Relaxed structures from a DFT study of these cases:
- interstitial Cl in Al2La (Fd-3m)
- Cl on La's site in Al2La (Fd-3m)
- off-center Cl on Al's site in Al2La (Fd-3m)

They can include metastable forms and reference structures, such as a clean host or a free molecule. Learned potentials proposed many of the starting structures, and made any amorphous part.

A periodic cell (Al128ClLa64), relaxed in r2SCAN:
193
Lattice="0 -16.2707 0 -16.2707 0 0 0 0 -16.2707" pbc="T T T"
La -4.096 -12.185 -16.268
La -0.018 -8.107 -16.268
La -12.185 -4.096 -16.268
La -8.107 -0.018 -16.268
Al -5.105 -9.141 -15.254
Al -3.062 -7.098 -15.254
Al -9.141 -5.105 -15.254
Al -7.098 -3.062 -15.254
Al -11.15 -15.314 -15.248
Al -3.041 -15.254 -15.247
Al -9.162 -13.22 -15.247
Al -1.053 -13.159 -15.248
Al -7.13 -11.188 -15.25
Al -15.314 -11.15 -15.248
Al -13.22 -9.162 -15.247
Al -11.188 -7.13 -15.25
Al -1.015 -5.073 -15.25
Al -15.254 -3.041 -15.247
Al -13.159 -1.053 -15.248
Al -5.073 -1.015 -15.25
La -6.102 -14.237 -14.237
La -10.167 -10.167 -14.227
La -2.082 -10.121 -14.22
La -14.237 -6.102 -14.237
La -6.102 -6.102 -14.233
La -10.121 -2.082 -14.22
La -2.037 -2.037 -14.227
La -14.237 -14.237 -13.678
Al -9.149 -15.265 -13.224
Al -1.038 -15.278 -13.207
Al -11.166 -13.195 -13.207
Al -3.054 -13.209 -13.224
Al -13.195 -11.166 -13.207
Al -5.097 -11.186 -13.218
Al -15.265 -9.149 -13.224
Al -7.123 -9.149 -13.216
Al -9.149 -7.123 -13.216
Al -1.017 -7.106 -13.218
Al -11.186 -5.097 -13.218
Al -3.054 -5.08 -13.216
Al -13.209 -3.054 -13.224
Al -5.08 -3.054 -13.216
Al -15.278 -1.038 -13.207
Al -7.106 -1.017 -13.218
La -8.131 -12.199 -12.195
La -0.009 -12.194 -12.203
La -12.199 -8.131 -12.195
La -4.071 -8.132 -12.203
La -8.132 -4.071 -12.203
La -0.004 -4.072 -12.195
La -12.194 -0.009 -12.203
La -4.072 -0.004 -12.195
Al -7.113 -15.256 -11.188
Al -5.09 -13.218 -11.188
Al -11.17 -11.17 -11.158
Al -3.053 -11.186 -11.188
Al -1.018 -9.15 -11.188
Al -9.146 -9.146 -11.176
Al -15.256 -7.113 -11.188
Al -7.118 -7.118 -11.184
Al -13.218 -5.09 -11.188
Al -5.085 -5.085 -11.184
Al -11.186 -3.053 -11.188
Al -3.057 -3.057 -11.176
Al -9.15 -1.018 -11.188
Al -1.033 -1.033 -11.158
Al -15.32 -15.32 -11.01
Al -13.154 -13.154 -11.01
La -10.152 -14.239 -10.168
La -2.051 -14.235 -10.168
La -14.239 -10.152 -10.168
La -6.099 -10.165 -10.168
La -10.165 -6.099 -10.168
La -2.038 -6.104 -10.168
La -14.235 -2.051 -10.168
La -6.104 -2.038 -10.168
Al -5.089 -15.254 -9.152
Al -7.114 -13.22 -9.152
Al -1.021 -11.182 -9.159
Al -3.052 -9.151 -9.154
Al -13.22 -7.114 -9.152
Al -5.085 -7.118 -9.153
Al -15.254 -5.089 -9.152
Al -7.118 -5.085 -9.153
Al -9.151 -3.052 -9.154
Al -11.182 -1.021 -9.159
Al -13.205 -15.268 -9.131
Al -15.268 -13.205 -9.131
Al -9.143 -11.18 -9.148
Al -11.18 -9.143 -9.148
Al -1.023 -3.06 -9.148
Al -3.06 -1.023 -9.148
La -12.177 -12.177 -8.104
La -4.071 -12.201 -8.14
La -8.131 -8.131 -8.132
La -0.002 -8.132 -8.14
La -12.201 -4.071 -8.14
La -4.072 -4.072 -8.132
La -8.132 -0.002 -8.14
La -0.026 -0.026 -8.104
Al -3.064 -15.254 -7.121
Al -11.169 -15.249 -7.139
Al -9.139 -13.22 -7.121
Al -1.034 -13.225 -7.139
Al -15.249 -11.169 -7.139
Al -7.116 -11.185 -7.12
Al -5.084 -9.152 -7.121
Al -13.22 -9.139 -7.121
Al -11.185 -7.116 -7.12
Al -3.051 -7.119 -7.121
Al -9.152 -5.084 -7.121
Al -1.018 -5.087 -7.12
Al -15.254 -3.064 -7.121
Al -7.119 -3.051 -7.121
Al -13.225 -1.034 -7.139
Al -5.087 -1.018 -7.12
La -14.237 -14.237 -6.13
La -6.102 -14.237 -6.103
La -10.162 -10.162 -6.104
La -2.041 -10.162 -6.107
La -14.237 -6.102 -6.103
La -6.102 -6.102 -6.105
La -10.162 -2.041 -6.107
La -2.042 -2.042 -6.104
Al -9.132 -15.253 -5.095
Al -1.024 -15.25 -5.089
Al -11.179 -13.223 -5.089
Al -3.071 -13.221 -5.095
Al -13.223 -11.179 -5.089
Al -5.092 -11.18 -5.088
Al -7.121 -9.153 -5.087
Al -15.253 -9.132 -5.095
Al -9.153 -7.121 -5.087
Al -1.023 -7.111 -5.088
Al -11.18 -5.092 -5.088
Al -3.05 -5.082 -5.087
Al -13.221 -3.071 -5.095
Al -5.082 -3.05 -5.087
Al -15.25 -1.024 -5.089
Al -7.111 -1.023 -5.088
La -0.039 -12.164 -4.174
La -12.164 -0.039 -4.174
La -8.135 -12.2 -4.068
La -12.2 -8.135 -4.068
La -4.086 -8.117 -4.081
La -8.117 -4.086 -4.081
La -0.003 -4.068 -4.068
La -4.068 -0.003 -4.068
Al -15.255 -15.255 -3.126
Al -7.109 -15.258 -3.053
Al -13.218 -13.218 -3.126
Al -5.094 -13.216 -3.053
Al -11.186 -11.186 -3.06
Al -3.086 -11.167 -3.07
Al -9.156 -9.156 -3.055
Al -1.036 -9.117 -3.07
Al -15.258 -7.109 -3.053
Al -7.12 -7.12 -3.052
Al -13.216 -5.094 -3.053
Al -5.083 -5.083 -3.052
Al -11.167 -3.086 -3.07
Al -3.047 -3.047 -3.055
Al -9.117 -1.036 -3.07
Al -1.017 -1.017 -3.06
La -10.135 -14.227 -2.052
La -2.068 -14.247 -2.052
La -14.227 -10.135 -2.052
La -14.247 -2.068 -2.052
La -6.119 -10.167 -2.034
La -10.167 -6.119 -2.034
La -2.036 -6.084 -2.034
La -6.084 -2.036 -2.034
Al -12.899 -15.575 -1.304
Al -15.575 -12.899 -1.304
Al -5.082 -15.252 -1.01
Al -7.121 -13.222 -1.01
Al -9.164 -11.188 -1.011
Al -1.141 -11.062 -1.019
Al -11.188 -9.164 -1.011
Al -3.097 -9.106 -1.031
Al -13.222 -7.121 -1.01
Al -5.095 -7.108 -1.019
Al -15.252 -5.082 -1.01
Al -7.108 -5.095 -1.019
Al -9.106 -3.097 -1.031
Al -1.015 -3.039 -1.011
Al -11.062 -1.141 -1.019
Al -3.039 -1.015 -1.011
Cl -14.237 -14.237 -0.068
La -16.241 -16.241 -0.005
La -12.233 -12.233 -0.005
La -8.14 -8.14 -0.001
La -4.063 -4.063 -0.001

A periodic cell (Al128ClLa63), relaxed in r2SCAN:
192
Lattice="0 -16.2707 0 -16.2707 0 0 0 0 -16.2707" pbc="T T T"
La -12.209 -12.209 -16.267
La -4.062 -4.062 -16.267
Al -11.215 -15.257 -15.257
Al -9.168 -13.225 -15.256
Al -15.257 -11.215 -15.257
Al -7.124 -11.178 -15.256
Al -13.225 -9.168 -15.256
Al -5.093 -9.147 -15.256
Al -11.178 -7.124 -15.256
Al -3.045 -7.102 -15.256
Al -9.147 -5.093 -15.256
Al -1.014 -5.056 -15.257
Al -7.102 -3.045 -15.256
Al -5.056 -1.014 -15.257
Al -3.164 -15.164 -15.164
Al -1.107 -13.107 -15.164
Al -15.164 -3.164 -15.164
Al -13.107 -1.107 -15.164
La -14.508 -14.508 -14.508
La -1.763 -1.763 -14.508
La -6.144 -14.21 -14.21
La -10.18 -10.18 -14.234
La -2.061 -10.126 -14.21
La -14.21 -6.144 -14.21
La -6.091 -6.091 -14.234
La -10.126 -2.061 -14.21
Al -9.168 -15.256 -13.225
Al -11.23 -13.244 -13.244
Al -3.103 -13.168 -13.168
Al -13.244 -11.23 -13.244
Al -5.104 -11.167 -13.203
Al -15.256 -9.168 -13.225
Al -7.123 -9.147 -13.218
Al -9.147 -7.123 -13.218
Al -1.015 -7.102 -13.225
Al -11.167 -5.104 -13.203
Al -3.026 -5.04 -13.244
Al -13.168 -3.103 -13.168
Al -5.04 -3.026 -13.244
Al -7.102 -1.015 -13.225
Al -1.107 -15.164 -13.107
Al -15.164 -1.107 -13.107
La -12.209 -16.267 -12.209
La -16.267 -12.209 -12.209
La -8.149 -12.202 -12.202
La -12.202 -8.149 -12.202
La -4.069 -8.122 -12.202
La -8.122 -4.069 -12.202
La -0.004 -4.062 -12.209
La -4.062 -0.004 -12.209
Al -15.257 -15.257 -11.215
Al -7.124 -15.256 -11.178
Al -13.244 -13.244 -11.23
Al -5.104 -13.203 -11.167
Al -11.2 -11.2 -11.2
Al -3.068 -11.167 -11.167
Al -9.154 -9.154 -11.187
Al -1.015 -9.147 -11.178
Al -15.256 -7.124 -11.178
Al -7.117 -7.117 -11.187
Al -13.203 -5.104 -11.167
Al -5.071 -5.071 -11.2
Al -11.167 -3.068 -11.167
Al -3.026 -3.026 -11.23
Al -9.147 -1.015 -11.178
Al -1.014 -1.014 -11.215
La -10.18 -14.234 -10.18
La -14.234 -10.18 -10.18
La -6.112 -10.159 -10.159
La -10.159 -6.112 -10.159
La -2.037 -6.091 -10.18
La -6.091 -2.037 -10.18
La -2.061 -14.21 -10.126
La -14.21 -2.061 -10.126
Al -13.225 -15.256 -9.168
Al -15.256 -13.225 -9.168
Al -9.154 -11.187 -9.154
Al -11.187 -9.154 -9.154
Al -5.084 -7.117 -9.154
Al -7.117 -5.084 -9.154
Al -1.015 -3.045 -9.168
Al -3.045 -1.015 -9.168
Al -5.093 -15.256 -9.147
Al -7.123 -13.218 -9.147
Al -1.015 -11.178 -9.147
Al -3.053 -9.147 -9.147
Al -13.218 -7.123 -9.147
Al -15.256 -5.093 -9.147
Al -9.147 -3.053 -9.147
Al -11.178 -1.015 -9.147
La -12.202 -12.202 -8.149
La -4.069 -12.202 -8.122
La -8.135 -8.135 -8.135
La 0 -8.135 -8.135
La -12.202 -4.069 -8.122
La -4.069 -4.069 -8.149
La -8.135 0 -8.135
La 0 0 -8.135
Al -11.178 -15.256 -7.124
Al -3.045 -15.256 -7.102
Al -9.147 -13.218 -7.123
Al -1.015 -13.225 -7.102
Al -15.256 -11.178 -7.124
Al -7.117 -11.187 -7.117
Al -5.084 -9.154 -7.117
Al -13.218 -9.147 -7.123
Al -11.187 -7.117 -7.117
Al -3.053 -7.123 -7.123
Al -9.154 -5.084 -7.117
Al -1.015 -5.093 -7.124
Al -7.123 -3.053 -7.123
Al -15.256 -3.045 -7.102
Al -13.225 -1.015 -7.102
Al -5.093 -1.015 -7.124
La -14.21 -14.21 -6.144
La -6.091 -14.234 -6.091
La -10.159 -10.159 -6.112
La -2.037 -10.18 -6.091
La -14.234 -6.091 -6.091
La -6.112 -6.112 -6.112
La -2.061 -2.061 -6.144
La -10.18 -2.037 -6.091
Al -9.147 -15.256 -5.093
Al -1.014 -15.257 -5.056
Al -11.167 -13.203 -5.104
Al -13.203 -11.167 -5.104
Al -5.071 -11.2 -5.071
Al -7.117 -9.154 -5.084
Al -15.256 -9.147 -5.093
Al -9.154 -7.117 -5.084
Al -1.015 -7.124 -5.093
Al -11.2 -5.071 -5.071
Al -3.068 -5.104 -5.104
Al -5.104 -3.068 -5.104
Al -15.257 -1.014 -5.056
Al -7.124 -1.015 -5.093
Al -3.026 -13.244 -5.04
Al -13.244 -3.026 -5.04
La -4.062 -16.267 -4.062
La -8.122 -12.202 -4.069
La -0.004 -12.209 -4.062
La -12.202 -8.122 -4.069
La -4.069 -8.149 -4.069
La -16.267 -4.062 -4.062
La -8.149 -4.069 -4.069
La -12.209 -0.004 -4.062
Al -15.164 -15.164 -3.164
Al -1.107 -1.107 -3.164
Al -13.168 -13.168 -3.103
Al -11.167 -11.167 -3.068
Al -9.147 -9.147 -3.053
Al -7.123 -7.123 -3.053
Al -5.104 -5.104 -3.068
Al -3.103 -3.103 -3.103
Al -7.102 -15.256 -3.045
Al -5.04 -13.244 -3.026
Al -3.026 -11.23 -3.026
Al -1.015 -9.168 -3.045
Al -15.256 -7.102 -3.045
Al -13.244 -5.04 -3.026
Al -11.23 -3.026 -3.026
Al -9.168 -1.015 -3.045
La -10.126 -14.21 -2.061
La -14.21 -10.126 -2.061
La -2.061 -6.144 -2.061
La -6.144 -2.061 -2.061
La -6.091 -10.18 -2.037
La -10.18 -6.091 -2.037
La -1.763 -14.508 -1.763
La -14.508 -1.763 -1.763
Al -13.107 -15.164 -1.107
Al -15.164 -13.107 -1.107
Al -1.107 -3.164 -1.107
Al -3.164 -1.107 -1.107
Al -5.056 -15.257 -1.014
Al -7.102 -13.225 -1.015
Al -9.147 -11.178 -1.015
Al -1.014 -11.215 -1.014
Al -3.045 -9.168 -1.015
Al -11.178 -9.147 -1.015
Al -13.225 -7.102 -1.015
Al -5.093 -7.124 -1.015
Al -15.257 -5.056 -1.014
Al -7.124 -5.093 -1.015
Al -9.168 -3.045 -1.015
Al -11.215 -1.014 -1.014
La -4.062 -12.209 -0.004
La -8.135 -8.135 0
La 0 -8.135 0
La -12.209 -4.062 -0.004
La -8.135 0 0
Cl 0 0 0

A periodic cell (Al127ClLa64), relaxed in r2SCAN:
192
Lattice="0 -16.2707 0 -16.2707 0 0 0 0 -16.2707" pbc="T T T"
La -8.131 -8.131 -16.263
Al -11.202 -15.284 -15.285
Al -3.064 -15.257 -15.26
Al -9.148 -13.233 -15.254
Al -1.055 -13.226 -15.273
Al -15.31 -11.215 -15.31
Al -3.048 -7.122 -15.252
Al -1.017 -5.088 -15.255
Al -15.256 -3.057 -15.256
Al -7.116 -3.05 -15.253
Al -13.214 -1.042 -15.264
Al -5.087 -1.018 -15.255
Al -7.142 -11.185 -15.236
Al -13.216 -9.166 -15.229
Al -5.089 -9.15 -15.248
Al -11.177 -7.133 -15.238
Al -9.148 -5.083 -15.248
La -14.315 -14.318 -14.315
La -6.113 -14.235 -14.237
La -10.192 -10.211 -14.227
La -2.042 -10.173 -14.237
La -14.243 -6.095 -14.243
La -6.09 -6.092 -14.24
La -10.165 -2.041 -14.234
La -2.037 -2.037 -14.241
Al -13.373 -11.319 -13.373
Al -11.272 -13.356 -13.343
Al -9.142 -15.26 -13.235
Al -1.046 -15.265 -13.219
Al -3.068 -13.22 -13.222
Al -5.104 -11.192 -13.221
Al -15.229 -9.166 -13.216
Al -7.128 -9.139 -13.222
Al -9.141 -7.121 -13.225
Al -1.009 -7.125 -13.218
Al -11.178 -5.058 -13.223
Al -3.047 -5.088 -13.22
Al -5.082 -3.051 -13.221
Al -13.22 -3.045 -13.22
Al -15.264 -1.042 -13.214
Al -7.119 -1.014 -13.223
La -12.194 -16.266 -12.194
La -8.136 -12.185 -12.165
La -0.004 -12.213 -12.21
La -4.054 -8.141 -12.202
La -12.198 -8.004 -12.198
La -8.129 -4.055 -12.199
La -0.002 -4.074 -12.202
La -4.072 -0.001 -12.203
Cl -11.552 -10.745 -11.552
Al -13.343 -13.356 -11.272
Al -15.285 -15.284 -11.202
Al -7.129 -15.242 -11.189
Al -5.106 -13.219 -11.195
Al -3.053 -11.187 -11.19
Al -0.996 -9.159 -11.177
Al -15.238 -7.133 -11.177
Al -7.081 -7.082 -11.164
Al -13.223 -5.058 -11.178
Al -5.068 -5.075 -11.182
Al -3.048 -3.051 -11.186
Al -11.18 -3.038 -11.18
Al -9.146 -1.005 -11.18
Al -1.027 -1.027 -11.187
Al -9.023 -9.002 -11.073
La -10.19 -14.264 -10.19
La -2.049 -14.236 -10.172
La -14.227 -10.211 -10.192
La -6.105 -10.166 -10.175
La -10.161 -6.092 -10.161
La -2.023 -6.1 -10.167
La -14.234 -2.041 -10.165
La -6.097 -2.029 -10.17
Al -5.091 -15.247 -9.151
Al -1.009 -11.184 -9.153
Al -3.042 -9.155 -9.155
Al -5.052 -7.107 -9.155
Al -7.103 -5.053 -9.153
Al -3.052 -1.015 -9.152
Al -13.235 -15.26 -9.142
Al -15.254 -13.233 -9.148
Al -7.122 -13.219 -9.144
Al -9.084 -11.093 -9.084
Al -13.225 -7.121 -9.141
Al -15.248 -5.083 -9.148
Al -1.015 -3.052 -9.15
Al -9.147 -3.033 -9.147
Al -11.18 -1.005 -9.146
Al -11.073 -9.002 -9.023
La -8.138 -16.261 -8.138
La -12.165 -12.185 -8.136
La -4.062 -12.202 -8.141
La -16.263 -8.131 -8.131
La -12.199 -4.055 -8.129
La -4.061 -4.061 -8.129
La -0.013 -0.012 -8.129
La -8.044 -8.045 -8.044
Al -3.054 -15.252 -7.121
Al -11.189 -15.242 -7.129
Al -9.144 -13.219 -7.122
Al -1.016 -13.223 -7.128
Al -15.236 -11.185 -7.142
Al -7.113 -11.168 -7.113
Al -5.061 -9.16 -7.112
Al -13.222 -9.139 -7.128
Al -11.164 -7.082 -7.081
Al -3.04 -7.116 -7.115
Al -9.153 -5.053 -7.103
Al -1.015 -5.083 -7.115
Al -15.253 -3.05 -7.116
Al -7.115 -3.036 -7.115
Al -13.223 -1.014 -7.119
Al -5.085 -1.011 -7.118
La -14.237 -14.235 -6.113
La -6.097 -14.235 -6.097
La -10.175 -10.166 -6.105
La -2.028 -10.171 -6.102
La -14.24 -6.092 -6.09
La -6.097 -6.098 -6.097
La -10.17 -2.029 -6.097
La -2.037 -2.034 -6.101
Al -1.019 -15.254 -5.09
Al -9.151 -15.247 -5.091
Al -11.195 -13.219 -5.106
Al -3.053 -13.221 -5.088
Al -13.221 -11.192 -5.104
Al -5.079 -11.186 -5.079
Al -7.112 -9.16 -5.061
Al -15.248 -9.15 -5.089
Al -9.155 -7.107 -5.052
Al -1.015 -7.118 -5.081
Al -11.182 -5.075 -5.068
Al -3.05 -5.085 -5.084
Al -13.221 -3.051 -5.082
Al -5.085 -3.049 -5.085
Al -15.255 -1.018 -5.087
Al -7.118 -1.011 -5.085
La -8.141 -12.202 -4.062
La -0.001 -12.204 -4.081
La -12.202 -8.141 -4.054
La -4.064 -8.133 -4.064
La -8.129 -4.061 -4.061
La 0 -4.067 -4.065
La -12.203 -0.001 -4.072
La -4.068 0.001 -4.068
Al -15.26 -15.257 -3.064
Al -7.121 -15.252 -3.054
Al -13.222 -13.22 -3.068
Al -5.088 -13.221 -3.053
Al -11.19 -11.187 -3.053
Al -3.056 -11.187 -3.056
Al -1.015 -9.153 -3.051
Al -9.152 -1.015 -3.052
Al -1.016 -1.017 -3.052
Al -9.155 -9.155 -3.042
Al -15.252 -7.122 -3.048
Al -7.115 -7.116 -3.04
Al -13.22 -5.088 -3.047
Al -5.084 -5.085 -3.05
Al -11.186 -3.051 -3.048
Al -3.05 -3.052 -3.05
La -10.172 -14.236 -2.049
La -2.047 -14.244 -2.047
La -14.237 -10.173 -2.042
La -6.102 -10.171 -2.028
La -10.167 -6.1 -2.023
La -2.033 -6.101 -2.033
La -14.241 -2.037 -2.037
La -6.101 -2.034 -2.037
Al -15.273 -13.226 -1.055
Al -13.219 -15.265 -1.046
Al -5.09 -15.254 -1.019
Al -7.128 -13.223 -1.016
Al -9.153 -11.184 -1.009
Al -1.032 -11.195 -1.032
Al -11.177 -9.159 -0.996
Al -3.051 -9.153 -1.015
Al -13.218 -7.125 -1.009
Al -5.081 -7.118 -1.015
Al -15.255 -5.088 -1.017
Al -7.115 -5.083 -1.015
Al -9.15 -3.052 -1.015
Al -1.017 -3.053 -1.017
Al -11.187 -1.027 -1.027
Al -3.052 -1.017 -1.016
La -12.21 -12.213 -0.004
La -4.081 -12.204 -0.001
La 0 -8.138 0
La -12.202 -4.074 -0.002
La -4.065 -4.067 0
La -8.129 -0.012 -0.013
La -0.006 -0.002 -0.006
